Relaxed surfaces of YThN2 (R-3m)

Miller indices refer to the conventional cell with roughly a = 3.6 Å, c = 17.4 Å. A slab's termination, or an adsorbate's site, needn't be the most stable one. Unless it was free, the lattice is the bulk crystal's, which may come from another functional.

A (10-14) slab (12 N, 6 Th and 6 Y atoms), relaxed in r2SCAN:
24
Lattice="3.5701 0 0 0 7.1242 0 0 0 28.2607" pbc="T T F"
Th 1.785 1.763 7.828
N 0 0.045 7.923
N 0 3.541 7.96
Y 1.785 5.381 7.975
N 1.785 1.772 10.189
N 1.785 5.418 10.256
Y 0 0.006 10.376
Th 0 3.595 10.408
N 0 0.072 12.843
Y 1.785 1.809 12.898
N 0 3.536 12.946
Th 1.785 5.353 12.881
N 1.785 1.831 15.314
Th 0 0.014 15.38
Y 0 3.558 15.363
N 1.785 5.295 15.418
Th 1.785 1.772 17.853
Y 1.785 5.361 17.885
N 0 7.074 18.004
N 0 3.595 18.071
N 1.785 1.826 20.301
N 1.785 5.323 20.337
Y 0 7.11 20.286
Th 0 3.604 20.433

A (10-14) slab with ThY beyond the crystal's formula (18 N, 10 Th and 10 Y atoms), relaxed in r2SCAN:
38
Lattice="3.5701 0 0 0 14.2485 0 0 0 25.7391" pbc="T T F"
Th 1.785 1.819 7.844
N 0 7.087 7.93
Th 1.785 8.798 7.946
N 0 0.125 7.992
N 0 3.558 7.996
Y 1.785 5.372 7.989
Y 1.785 12.678 8.017
N 1.785 1.821 10.195
N 1.785 5.385 10.262
N 1.785 8.821 10.287
Th 0 10.724 10.293
N 1.785 12.639 10.311
Y 0 0.046 10.418
Y 0 7.116 10.397
Th 0 3.599 10.458
Y 1.785 8.911 12.741
N 0 7.219 12.793
N 0 0.068 12.87
N 0 3.483 12.947
Th 1.785 5.351 12.87
N 0 10.635 12.869
Th 1.785 12.475 12.87
Y 1.785 1.791 12.998
Y 0 3.586 15.342
Th 0 7.103 15.281
Y 0 10.656 15.321
N 1.785 12.312 15.428
Th 0 14.227 15.446
N 1.785 1.881 15.452
N 1.785 5.317 15.477
N 1.785 8.882 15.544
Y 1.785 5.33 17.75
N 0 7.145 17.743
N 0 10.578 17.747
Y 1.785 12.273 17.722
Th 1.785 1.904 17.793
N 0 3.616 17.809
Th 1.785 8.883 17.895

A (10-14) slab with Y2 beyond the crystal's formula (16 N, 8 Th and 10 Y atoms), relaxed in r2SCAN:
34
Lattice="3.5701 0 0 0 14.2485 0 0 0 25.7391" pbc="T T F"
Y 1.785 5.235 7.929
N 0 0.073 8.014
Th 1.785 1.826 7.952
N 0 3.626 7.957
Y 1.785 12.733 7.979
N 1.785 5.486 10.214
N 1.785 1.756 10.317
Th 0 10.572 10.303
N 1.785 12.498 10.282
Y 0 0.013 10.424
Th 0 3.645 10.447
Y 0 7.192 10.422
N 1.785 8.976 10.507
N 0 7.204 12.747
N 0 10.687 12.778
Y 1.785 1.808 12.85
Th 1.785 5.351 12.87
Y 1.785 8.894 12.889
Th 1.785 12.475 12.87
N 0 0.015 12.961
N 0 3.498 12.992
N 1.785 1.726 15.232
Y 0 3.51 15.317
Th 0 7.057 15.292
Y 0 10.689 15.315
Th 0 0.13 15.436
N 1.785 8.946 15.422
N 1.785 5.216 15.525
N 1.785 12.453 15.457
N 0 10.629 17.725
Y 1.785 5.467 17.81
N 0 7.076 17.782
Th 1.785 8.877 17.787
Y 1.785 12.218 17.76
